Relaxed structures from a DFT study of an O dangling bond (backed by three Hf) near the interface of amorphous HfO2 on monolayer MoS2

They can include metastable forms and reference structures, such as a clean host or a free molecule. Learned potentials proposed many of the starting structures, and made any amorphous part.

A reaction's end (H10Hf46Mo16O96S32), relaxed in r2SCAN+rVV10:
200
Lattice="12.6898 0 0 0 10.9897 0 0 0 19.6023" pbc="T T T"
S 1.388 1.373 1.514
S 4.532 1.378 1.509
S 7.711 1.373 1.468
S 10.92 1.382 1.506
S 2.956 4.118 1.54
S 6.118 4.118 1.49
S 9.325 4.103 1.485
S 12.502 4.11 1.5
S 1.393 6.866 1.5
S 4.52 6.887 1.534
S 7.711 6.869 1.472
S 10.911 6.854 1.459
S 2.978 9.63 1.507
S 6.126 9.62 1.517
S 9.324 9.639 1.485
S 12.513 9.623 1.469
Mo 9.309 0.467 3.031
Mo 7.722 3.207 3.029
Mo 6.135 5.959 3.042
Mo 9.307 5.952 3.016
Mo 12.49 5.951 3.043
Mo 1.39 8.697 3.048
Mo 7.723 8.699 3.035
Mo 10.919 8.693 3.009
Mo 12.49 0.445 3.058
Mo 2.961 0.46 3.08
Mo 6.133 0.461 3.052
Mo 1.377 3.198 3.088
Mo 4.551 3.204 3.072
Mo 10.906 3.211 3.062
Mo 2.963 5.953 3.085
Mo 4.552 8.709 3.08
S 1.357 1.353 4.627
S 4.558 1.373 4.632
S 7.726 1.371 4.581
S 10.879 1.364 4.614
S 2.975 4.12 4.649
S 6.148 4.135 4.593
S 9.303 4.136 4.593
S 12.478 4.141 4.622
S 1.373 6.871 4.623
S 4.569 6.869 4.626
S 7.732 6.871 4.586
S 10.882 6.867 4.566
S 2.958 9.611 4.633
S 6.156 9.62 4.624
S 9.326 9.597 4.552
S 12.489 9.587 4.581
H 7.166 3.064 6.686
H 9.015 10.236 6.66
H 7.835 2.893 7.017
H 11.298 7.361 6.958
O 2.463 1.954 7.202
O 12.188 2.542 7.257
O 11.967 10.579 7.261
H 10.052 3.541 7.417
H 6.285 5.445 7.424
O 12.163 7.452 7.378
O 9.197 10.869 7.365
O 3.603 6.692 7.526
Hf 10.855 1.165 7.585
O 1.565 4.756 7.592
O 6.667 6.324 7.585
O 5.215 3.921 7.716
O 4.284 9.746 7.835
O 9.543 2.905 7.956
O 1.883 9.683 7.984
Hf 3.543 4.831 8.211
Hf 3.004 0.417 8.305
O 5.027 1.059 8.276
Hf 1.1 2.834 8.333
O 11.044 4.993 8.411
O 7.54 9.046 8.444
Hf 12.635 9.215 8.445
Hf 0.11 5.803 8.602
Hf 6.307 2.579 8.695
Hf 3.259 8.178 8.7
Hf 5.935 10.229 8.86
O 1.301 7.466 9.119
O 7.429 0.77 9.207
O 1.031 1.093 9.303
Hf 7.182 7.133 9.253
O 9.045 6.374 9.45
O 10.656 8.813 9.387
Hf 9.1 10.086 9.392
O 10.541 0.657 9.482
O 3.017 3.235 9.518
O 7.453 4.238 9.51
Hf 9.571 4.351 9.642
O 5.275 8.094 9.613
O 0.702 4.249 10.002
O 3.586 5.672 10.071
O 3.139 0.114 10.311
O 0.429 9.667 10.389
O 12.143 6.536 10.451
O 5.824 2.542 10.604
O 11.143 3.185 10.609
O 8.408 8.55 10.819
O 5.789 10.586 10.793
Hf 10.168 7.33 10.938
O 3.053 8.254 10.864
O 6.514 6.213 11.024
O 8.558 2.66 11.066
Hf 1.143 0.491 11.21
Hf 0.864 7.883 11.222
Hf 10.308 1.562 11.334
Hf 2.768 4.053 11.339
O 8.84 10.947 11.283
Hf 7.08 1.1 11.435
O 10.227 5.324 11.42
Hf 4.607 6.863 11.38
Hf 6.797 4.178 11.528
Hf 12.161 4.691 11.666
Hf 4.02 10.126 11.839
O 1.463 5.572 11.969
O 1.751 2.318 12.062
O 11.596 8.253 12.124
O 12.036 0.754 12.225
O 4.796 4.503 12.161
O 5.287 8.573 12.459
O 2.072 10.264 12.52
Hf 8.226 9.321 12.745
O 6.783 2.487 13.038
O 8.137 4.71 13.017
O 9.238 7.412 12.973
O 4.518 0.56 13.061
O 1.444 7.929 13.092
O 3.722 6.636 13.249
O 7.147 10.936 13.19
O 9.794 1.702 13.312
O 12.295 3.6 13.378
O 9.926 9.852 13.507
O 2.745 4.064 13.615
O 12.167 6.173 13.672
Hf 1.754 6.11 14.026
Hf 1.312 2.62 14.135
Hf 11.027 7.968 14.052
Hf 11.162 0.37 14.16
O 5.993 6.016 14.193
Hf 8.511 3.044 14.261
Hf 5.86 0.91 14.444
Hf 4.592 4.537 14.415
Hf 8.036 6.312 14.387
Hf 5.054 7.849 14.354
O 7.203 8.361 14.41
Hf 1.583 9.486 14.414
O 12.226 9.601 14.569
O 1.687 0.57 14.675
O 3.537 9.13 14.856
O 4.756 2.555 15.086
O 9.981 6.21 15.13
Hf 11.542 4.806 15.19
O 12.427 1.787 15.35
O 0.911 4.579 15.324
O 1.36 7.557 15.425
O 7.509 1.818 15.518
O 10.16 3.301 15.458
O 7.801 4.554 15.496
O 3.359 5.762 15.524
O 5.703 10.29 15.636
O 10.16 0.563 15.826
O 9.896 8.749 15.885
O 2.253 2.629 16.098
O 11.97 6.57 16.44
O 5.232 7.816 16.388
O 7.834 6.95 16.471
O 5.278 4.529 16.585
Hf 7.085 8.921 16.605
Hf 1.27 0.753 16.724
O 1.622 9.707 16.671
Hf 3.88 9.537 16.865
Hf 11.211 2.116 17.042
Hf 4.225 2.509 17.064
Hf 10.146 7.144 17.108
O 11.817 4.109 17.168
O 8.064 10.565 17.174
O 3.337 0.563 17.279
Hf 1.215 4.017 17.294
Hf 7.187 5.092 17.316
Hf 0.802 7.755 17.279
O 12.057 0.154 17.416
Hf 10.242 10.215 17.371
Hf 7.74 1.59 17.485
Hf 3.79 6.011 17.462
O 3.05 7.939 17.82
O 5.789 1.595 17.872
O 1.605 5.948 17.878
O 11.569 8.501 17.946
O 0.541 2.245 18.015
O 7.813 3.465 18.143
O 3.242 4.021 18.056
O 5.638 9.502 18.137
O 9.734 1.31 18.201
O 9.159 5.679 18.216
O 8.897 8.526 18.242
O 5.67 6.102 18.512
H 5.825 10.387 18.488
H 9.539 4.893 18.626
H 5.839 6.896 19.033
H 8.757 8.347 19.178

A reaction's end (H10Hf46Mo16O96S32), relaxed in r2SCAN+rVV10:
200
Lattice="12.6898 0 0 0 10.9897 0 0 0 19.6023" pbc="T T T"
S 1.381 1.409 1.516
S 4.53 1.414 1.512
S 7.708 1.409 1.478
S 10.912 1.418 1.514
S 9.321 4.136 1.493
S 12.494 4.143 1.505
S 2.951 4.154 1.54
S 6.117 4.152 1.494
S 1.387 6.9 1.499
S 4.517 6.925 1.533
S 7.709 6.904 1.475
S 10.904 6.887 1.463
S 2.974 9.666 1.506
S 6.123 9.659 1.52
S 9.318 9.677 1.489
S 12.506 9.659 1.47
Mo 9.305 0.503 3.042
Mo 7.72 3.242 3.038
Mo 6.131 5.995 3.043
Mo 9.302 5.984 3.022
Mo 12.486 5.985 3.046
Mo 1.385 8.732 3.047
Mo 7.718 8.735 3.039
Mo 10.913 8.728 3.011
Mo 2.956 0.496 3.08
Mo 6.129 0.498 3.059
Mo 12.485 0.48 3.061
Mo 1.372 3.234 3.09
Mo 4.546 3.241 3.074
Mo 10.901 3.246 3.073
Mo 2.959 5.989 3.083
Mo 4.548 8.746 3.081
S 1.352 1.389 4.626
S 4.551 1.41 4.634
S 7.721 1.409 4.595
S 10.877 1.397 4.627
S 2.97 4.156 4.649
S 6.142 4.173 4.595
S 9.299 4.171 4.605
S 12.475 4.176 4.628
S 1.37 6.907 4.622
S 4.564 6.906 4.625
S 7.727 6.906 4.59
S 10.877 6.902 4.568
S 2.953 9.648 4.633
S 9.321 9.631 4.559
S 12.485 9.62 4.58
S 6.151 9.655 4.628
H 7.142 3.22 6.716
H 9.037 10.249 6.677
H 11.305 7.35 6.933
H 7.795 2.986 7.031
O 2.455 1.935 7.195
O 12.187 2.563 7.283
O 11.981 10.556 7.264
H 6.259 5.483 7.396
O 12.16 7.428 7.374
O 9.232 10.86 7.397
O 3.593 6.712 7.505
Hf 10.906 1.164 7.614
O 1.549 4.752 7.585
O 6.665 6.343 7.587
O 5.175 3.965 7.673
O 4.291 9.735 7.844
O 1.884 9.656 7.982
O 9.398 2.615 8.242
Hf 3.515 4.866 8.198
Hf 2.989 0.393 8.294
O 5 1.06 8.258
Hf 1.117 2.826 8.341
O 11.037 4.929 8.406
O 7.55 9.06 8.452
Hf 12.639 9.188 8.45
H 8.747 1.981 8.619
Hf 0.083 5.78 8.594
Hf 6.2 2.622 8.709
Hf 3.261 8.171 8.714
Hf 5.949 10.255 8.833
O 1.295 7.439 9.121
O 7.42 0.858 9.171
O 1.031 1.078 9.3
Hf 7.182 7.14 9.258
O 9.035 6.346 9.443
O 10.667 8.748 9.384
Hf 9.15 10.034 9.398
O 10.621 0.561 9.521
O 3.034 3.24 9.505
O 7.427 4.214 9.514
Hf 9.578 4.314 9.605
O 5.274 8.083 9.618
O 0.712 4.23 10.004
O 3.577 5.686 10.062
O 3.138 0.102 10.298
O 12.131 6.499 10.449
O 0.436 9.643 10.393
O 5.783 2.548 10.628
O 11.15 3.147 10.607
O 8.42 8.523 10.817
O 5.804 10.586 10.763
Hf 10.158 7.278 10.945
O 3.05 8.245 10.874
O 6.524 6.213 11.029
O 8.548 2.641 11.098
Hf 1.141 0.473 11.21
Hf 0.856 7.849 11.221
Hf 10.308 1.531 11.335
Hf 2.763 4.049 11.332
O 8.818 10.933 11.255
Hf 7.069 1.112 11.438
O 10.216 5.276 11.411
Hf 4.611 6.851 11.387
Hf 6.802 4.182 11.53
Hf 12.155 4.658 11.658
Hf 4.029 10.116 11.82
O 1.46 5.567 11.966
O 1.751 2.311 12.052
O 11.589 8.226 12.115
O 12.042 0.741 12.234
O 4.792 4.53 12.151
O 5.3 8.57 12.452
O 2.09 10.266 12.521
Hf 8.225 9.312 12.738
O 4.542 0.553 13.036
O 6.77 2.49 13.047
O 8.137 4.707 13.023
O 9.236 7.395 12.973
O 1.436 7.925 13.09
O 7.159 10.937 13.185
O 9.798 1.682 13.314
O 3.721 6.644 13.261
O 12.295 3.587 13.378
O 9.927 9.841 13.494
O 2.749 4.056 13.606
O 12.166 6.162 13.674
Hf 1.754 6.104 14.025
Hf 11.027 7.956 14.047
Hf 1.314 2.611 14.131
Hf 11.164 0.358 14.165
O 5.992 6.015 14.197
Hf 8.514 3.035 14.256
Hf 5.862 0.904 14.441
Hf 4.592 4.533 14.416
Hf 8.036 6.304 14.392
Hf 5.061 7.855 14.352
O 7.21 8.357 14.409
Hf 1.587 9.48 14.41
O 12.227 9.588 14.564
O 1.689 0.563 14.673
O 3.538 9.127 14.857
O 4.753 2.545 15.083
O 9.982 6.203 15.133
Hf 11.543 4.797 15.19
O 12.428 1.777 15.349
O 0.912 4.568 15.319
O 1.366 7.549 15.424
O 7.513 1.808 15.513
O 10.161 3.291 15.456
O 7.802 4.544 15.497
O 3.352 5.739 15.527
O 5.708 10.276 15.628
O 10.16 0.552 15.828
O 9.899 8.743 15.886
O 2.254 2.62 16.095
O 11.974 6.56 16.441
O 5.231 7.807 16.386
O 7.834 6.944 16.474
O 5.28 4.52 16.582
Hf 7.087 8.914 16.607
Hf 1.271 0.745 16.723
O 1.623 9.699 16.669
Hf 3.88 9.527 16.866
Hf 11.213 2.107 17.042
Hf 4.226 2.499 17.062
Hf 10.151 7.138 17.108
O 11.819 4.1 17.166
O 8.065 10.556 17.178
O 3.338 0.555 17.277
Hf 1.218 4.008 17.29
Hf 7.189 5.083 17.317
Hf 0.805 7.746 17.278
O 12.06 0.146 17.416
Hf 10.244 10.206 17.375
Hf 7.744 1.582 17.482
Hf 3.79 6 17.462
O 3.05 7.93 17.82
O 5.792 1.584 17.864
O 1.608 5.938 17.879
O 11.575 8.493 17.945
O 0.543 2.237 18.013
O 7.814 3.455 18.144
O 3.243 4.009 18.056
O 5.639 9.495 18.135
O 9.736 1.302 18.201
O 9.162 5.672 18.214
O 8.907 8.52 18.248
O 5.669 6.089 18.513
H 5.827 10.379 18.488
H 9.541 4.888 18.628
H 5.836 6.877 19.044
H 8.766 8.334 19.182

A reaction's end (H10Hf46Mo16O96S32), relaxed in r2SCAN+rVV10:
200
Lattice="12.6898 0 0 0 10.9897 0 0 0 19.6023" pbc="T T T"
S 1.396 1.385 1.528
S 4.54 1.392 1.536
S 7.709 1.39 1.494
S 10.917 1.395 1.519
S 6.123 4.129 1.51
S 9.326 4.117 1.499
S 12.51 4.116 1.504
S 1.406 6.88 1.501
S 4.531 6.902 1.547
S 7.712 6.882 1.483
S 10.915 6.867 1.458
S 2.989 9.646 1.52
S 6.13 9.645 1.537
S 12.52 9.641 1.474
S 9.323 9.659 1.495
S 2.969 4.128 1.554
Mo 7.727 3.224 3.05
Mo 9.314 5.968 3.025
Mo 12.501 5.962 3.038
Mo 7.727 8.712 3.046
Mo 10.926 8.707 3.009
Mo 2.966 0.473 3.099
Mo 6.138 0.479 3.084
Mo 9.307 0.485 3.051
Mo 12.493 0.459 3.068
Mo 1.385 3.211 3.099
Mo 4.558 3.219 3.097
Mo 10.912 3.227 3.072
Mo 2.97 5.966 3.094
Mo 6.139 5.969 3.059
Mo 1.395 8.71 3.054
Mo 4.558 8.723 3.096
S 1.358 1.368 4.641
S 7.729 1.403 4.622
S 10.881 1.383 4.622
S 6.161 4.146 4.625
S 9.312 4.154 4.608
S 12.485 4.157 4.628
S 1.377 6.883 4.626
S 4.571 6.88 4.643
S 7.735 6.883 4.593
S 10.904 6.877 4.556
S 2.96 9.62 4.646
S 6.163 9.629 4.644
S 9.337 9.607 4.555
S 12.494 9.6 4.588
S 4.557 1.387 4.658
S 2.978 4.137 4.664
H 9.021 10.106 6.68
H 9.31 7.613 6.771
H 11.287 7.469 6.933
O 2.461 2.045 7.219
H 9.005 3.415 7.157
O 12.03 2.587 7.338
O 12.158 7.527 7.348
O 11.869 10.666 7.257
H 6.263 5.441 7.43
H 9.479 7.235 7.394
O 9.119 10.792 7.351
Hf 10.697 1.199 7.546
O 1.562 4.772 7.605
O 6.68 6.312 7.556
O 3.612 6.632 7.621
O 5.298 3.885 7.78
O 4.279 9.805 7.819
O 8.926 2.816 7.92
O 1.877 9.788 7.963
Hf 3.07 0.528 8.318
O 5.138 1.102 8.259
Hf 1.011 2.862 8.337
Hf 3.565 4.737 8.262
O 10.979 5.011 8.352
Hf 12.634 9.298 8.403
O 7.528 8.986 8.491
Hf 0.074 5.832 8.566
Hf 3.227 8.228 8.636
Hf 6.561 2.599 8.655
Hf 5.948 10.225 8.85
O 1.273 7.517 9.07
O 7.473 0.683 9.246
O 1.011 1.117 9.293
Hf 7.161 7.053 9.271
O 10.447 0.715 9.442
O 10.677 8.841 9.407
Hf 9.074 10.06 9.407
O 9.068 6.425 9.452
O 2.951 3.201 9.572
O 7.443 4.401 9.559
Hf 9.578 4.397 9.621
O 5.261 8.091 9.578
O 0.562 4.264 9.898
O 3.672 5.559 10.149
O 3.139 0.184 10.321
O 12.166 6.551 10.448
O 0.411 9.711 10.358
O 5.92 2.542 10.521
O 11.101 3.191 10.578
O 3.028 8.299 10.77
O 5.762 10.582 10.783
Hf 10.189 7.353 10.948
O 8.416 8.544 10.854
O 8.537 2.657 11.012
O 6.465 6.23 11.098
Hf 1.138 0.525 11.189
Hf 0.85 7.944 11.179
Hf 10.289 1.569 11.323
Hf 4.581 6.971 11.306
O 8.853 10.936 11.314
Hf 7.081 1.071 11.426
Hf 2.911 3.998 11.435
O 10.237 5.338 11.389
Hf 6.815 4.167 11.556
Hf 12.179 4.676 11.635
Hf 4.008 10.191 11.859
O 1.49 5.438 11.963
O 1.763 2.307 12.088
O 11.617 8.271 12.134
O 12.025 0.763 12.205
O 4.852 4.264 12.274
O 5.213 8.607 12.486
O 2.042 10.248 12.49
Hf 8.242 9.305 12.766
O 6.833 2.442 13.038
O 8.174 4.686 13.029
O 9.262 7.4 12.992
O 1.487 7.891 13.038
O 4.51 0.624 13.06
O 3.735 6.56 13.148
O 7.115 10.888 13.182
O 9.789 1.698 13.303
O 12.29 3.583 13.368
O 9.937 9.839 13.526
O 12.179 6.157 13.647
O 2.764 4.03 13.679
Hf 1.77 6.079 13.991
Hf 11.165 0.362 14.145
Hf 1.308 2.6 14.141
Hf 11.045 7.946 14.066
O 6.005 5.964 14.193
Hf 8.52 3.025 14.281
Hf 5.015 7.762 14.337
Hf 4.623 4.476 14.442
Hf 8.041 6.294 14.39
O 7.174 8.328 14.395
Hf 1.588 9.46 14.386
Hf 5.88 0.895 14.451
O 12.238 9.592 14.563
O 1.693 0.546 14.669
O 3.543 9.11 14.84
O 4.773 2.513 15.132
O 9.982 6.175 15.132
Hf 11.553 4.786 15.169
O 0.922 4.57 15.322
O 12.431 1.768 15.351
O 1.359 7.54 15.383
O 7.51 1.798 15.538
O 10.171 3.278 15.463
O 7.797 4.536 15.508
O 3.42 5.829 15.478
O 5.697 10.309 15.67
O 10.168 0.544 15.817
O 9.901 8.722 15.879
O 2.249 2.602 16.109
O 11.974 6.572 16.395
O 5.235 7.809 16.365
O 7.838 6.936 16.47
O 5.275 4.511 16.601
Hf 7.077 8.902 16.589
O 1.628 9.684 16.648
Hf 1.264 0.727 16.718
Hf 3.886 9.523 16.849
Hf 11.21 2.101 17.04
Hf 4.219 2.471 17.096
Hf 10.154 7.12 17.104
O 11.817 4.103 17.159
Hf 0.809 7.742 17.245
O 8.065 10.541 17.169
O 3.329 0.539 17.298
Hf 1.21 3.995 17.292
Hf 7.187 5.079 17.325
O 12.058 0.132 17.413
Hf 3.791 6 17.445
Hf 10.243 10.194 17.36
Hf 7.733 1.565 17.507
O 1.608 5.936 17.846
O 3.055 7.924 17.804
O 5.786 1.581 17.918
O 11.584 8.474 17.934
O 0.528 2.225 18.013
O 7.815 3.448 18.146
O 3.235 4.011 18.05
O 5.643 9.441 18.144
O 9.733 1.288 18.198
O 9.159 5.666 18.222
O 8.921 8.51 18.244
O 5.664 6.112 18.508
H 5.839 10.307 18.534
H 9.536 4.876 18.627
H 5.826 6.934 18.987
H 8.785 8.327 19.179

A reaction's end (H10Hf46Mo16O96S32), relaxed in r2SCAN+rVV10:
200
Lattice="12.6898 0 0 0 10.9897 0 0 0 19.6023" pbc="T T T"
S 1.426 1.51 1.522
S 4.572 1.518 1.535
S 7.738 1.515 1.497
S 10.944 1.522 1.512
S 9.352 4.235 1.502
S 12.538 4.236 1.499
S 3.004 4.255 1.548
S 6.157 4.251 1.517
S 1.438 7.003 1.492
S 4.568 7.028 1.544
S 7.739 7.001 1.484
S 10.941 6.985 1.455
S 3.02 9.771 1.514
S 6.161 9.775 1.534
S 9.351 9.785 1.48
S 12.549 9.768 1.465
Mo 9.34 0.609 3.046
Mo 9.341 6.085 3.024
Mo 12.534 6.083 3.03
Mo 1.425 8.836 3.045
Mo 7.76 8.838 3.039
Mo 10.955 8.834 2.998
Mo 2.996 0.598 3.094
Mo 6.169 0.605 3.085
Mo 12.519 0.587 3.062
Mo 1.416 3.336 3.091
Mo 4.589 3.343 3.097
Mo 7.758 3.347 3.058
Mo 10.939 3.349 3.071
Mo 3.003 6.092 3.088
Mo 6.168 6.092 3.063
Mo 4.59 8.848 3.092
S 10.934 7.002 4.542
S 9.371 9.733 4.546
S 1.385 1.494 4.632
S 7.763 1.523 4.625
S 10.909 1.507 4.624
S 6.188 4.27 4.63
S 9.345 4.276 4.614
S 12.516 4.278 4.624
S 1.41 7.008 4.615
S 4.598 7.008 4.643
S 7.765 7.009 4.591
S 2.989 9.745 4.639
S 12.522 9.727 4.582
S 6.196 9.753 4.64
S 4.585 1.511 4.657
S 3.007 4.261 4.658
H 11.587 7.526 6.617
H 9.163 10.159 6.695
H 9.229 7.526 6.76
O 2.497 2.044 7.216
O 12.264 7.58 7.307
H 9.629 7.777 7.34
O 11.739 10.767 7.287
O 11.973 2.64 7.405
H 6.311 5.406 7.433
O 9.056 10.839 7.372
O 1.619 4.771 7.6
O 6.704 6.287 7.568
Hf 10.508 1.378 7.652
O 3.636 6.594 7.671
O 5.354 3.845 7.814
O 4.287 9.797 7.811
H 10.374 5.868 7.875
O 1.87 9.792 7.954
O 8.934 2.777 8.169
O 10.942 5.146 8.188
Hf 3.101 0.527 8.316
O 5.186 1.076 8.262
Hf 1.009 2.849 8.31
Hf 3.624 4.686 8.297
Hf 12.581 9.416 8.337
Hf 0.205 5.886 8.546
O 7.537 8.944 8.505
Hf 3.24 8.227 8.622
Hf 6.67 2.567 8.664
Hf 5.963 10.193 8.852
O 1.312 7.49 9.096
O 7.485 0.62 9.301
O 1.012 1.111 9.271
Hf 7.174 7.014 9.293
O 9.08 6.339 9.401
O 10.669 8.779 9.362
Hf 9.084 10.024 9.418
O 10.458 0.653 9.501
O 2.9 3.191 9.595
Hf 9.461 4.236 9.603
O 7.403 4.407 9.628
O 5.268 8.069 9.568
O 0.437 4.268 9.782
O 3.741 5.481 10.194
O 3.132 0.182 10.325
O 0.364 9.733 10.319
O 12.176 6.532 10.43
O 5.956 2.501 10.529
O 11.072 3.134 10.527
O 3.03 8.298 10.746
O 8.427 8.48 10.846
O 5.74 10.545 10.79
Hf 10.187 7.279 10.925
O 8.543 2.655 11.054
O 6.459 6.213 11.142
Hf 1.128 0.512 11.167
Hf 0.814 7.984 11.153
Hf 4.579 6.978 11.289
O 8.854 10.884 11.341
Hf 7.073 1.015 11.439
Hf 10.288 1.526 11.353
O 10.231 5.283 11.371
Hf 2.965 3.937 11.485
Hf 6.8 4.125 11.611
Hf 12.156 4.631 11.6
O 1.486 5.306 11.941
Hf 3.99 10.173 11.865
O 1.762 2.268 12.088
O 11.588 8.24 12.117
O 12.026 0.738 12.225
O 4.873 4.152 12.346
O 5.184 8.584 12.504
O 2 10.188 12.455
Hf 8.237 9.245 12.766
O 9.249 7.341 12.992
O 1.473 7.827 12.999
O 4.484 0.594 13.08
O 6.84 2.375 13.066
O 8.178 4.633 13.06
O 3.722 6.498 13.112
O 7.088 10.816 13.186
O 9.772 1.635 13.328
O 12.261 3.532 13.343
O 9.922 9.782 13.543
O 12.165 6.107 13.622
O 2.764 3.968 13.706
Hf 1.759 6.019 13.961
Hf 1.282 2.55 14.132
Hf 11.029 7.889 14.06
Hf 11.155 0.304 14.158
O 5.992 5.902 14.203
Hf 8.51 2.97 14.309
Hf 4.989 7.692 14.333
Hf 8.025 6.246 14.404
O 7.155 8.271 14.395
Hf 1.575 9.401 14.364
Hf 5.876 0.842 14.461
Hf 4.62 4.41 14.482
O 12.229 9.53 14.556
O 1.667 0.49 14.653
O 3.532 9.065 14.827
O 9.968 6.122 15.134
O 4.77 2.45 15.166
Hf 11.54 4.737 15.151
O 12.412 1.72 15.35
O 0.906 4.518 15.305
O 1.357 7.484 15.352
O 10.163 3.229 15.472
O 7.777 4.485 15.529
O 3.417 5.801 15.465
O 7.499 1.741 15.566
O 5.684 10.268 15.691
O 10.156 0.49 15.828
O 9.89 8.671 15.888
O 2.23 2.544 16.103
O 11.967 6.533 16.361
O 5.217 7.761 16.355
O 7.824 6.892 16.483
O 5.256 4.466 16.619
Hf 7.059 8.854 16.589
O 1.617 9.629 16.627
Hf 1.246 0.673 16.707
Hf 3.872 9.47 16.842
Hf 11.196 2.054 17.045
Hf 4.198 2.403 17.118
Hf 10.154 7.07 17.104
O 11.805 4.063 17.151
Hf 0.803 7.692 17.221
O 8.05 10.483 17.193
O 3.307 0.482 17.305
Hf 1.193 3.943 17.28
Hf 7.173 5.034 17.343
O 12.049 0.078 17.411
Hf 3.772 5.948 17.442
Hf 10.233 10.142 17.374
Hf 7.716 1.511 17.536
O 1.594 5.885 17.829
O 3.038 7.874 17.795
O 5.769 1.531 17.947
O 11.595 8.417 17.927
O 0.508 2.175 18.006
O 3.21 3.955 18.048
O 9.724 1.238 18.207
O 7.8 3.4 18.159
O 9.15 5.62 18.222
O 5.627 9.357 18.152
O 8.946 8.461 18.267
O 5.637 6.08 18.512
H 9.528 4.833 18.631
H 5.83 10.204 18.576
H 5.789 6.916 18.971
H 8.808 8.246 19.195
